Relaxed surfaces of VTe (P4/nmm)

Miller indices refer to the conventional cell with roughly a = 4.0 Å, c = 6.4 Å. A slab's termination, or an adsorbate's site, needn't be the most stable one. Unless it was free, the lattice is the bulk crystal's, which may come from another functional.

A (001) slab (8 Te and 8 V atoms), relaxed in r2SCAN+rVV10:
16
Lattice="5.4694 0 0 0 5.5425 0 0 0 24.9981" pbc="T T F"
Te 2.735 1.386 7.28
Te 0 4.157 7.28
V 1.367 0 9.142
V 4.102 0 9.142
V 1.367 2.771 9.142
V 4.102 2.771 9.142
Te 0 1.386 11.004
Te 2.735 4.157 11.004
Te 2.735 1.386 13.995
Te 0 4.157 13.995
V 1.367 0 15.856
V 4.102 0 15.856
V 1.367 2.771 15.856
V 4.102 2.771 15.856
Te 0 1.386 17.718
Te 2.735 4.157 17.718
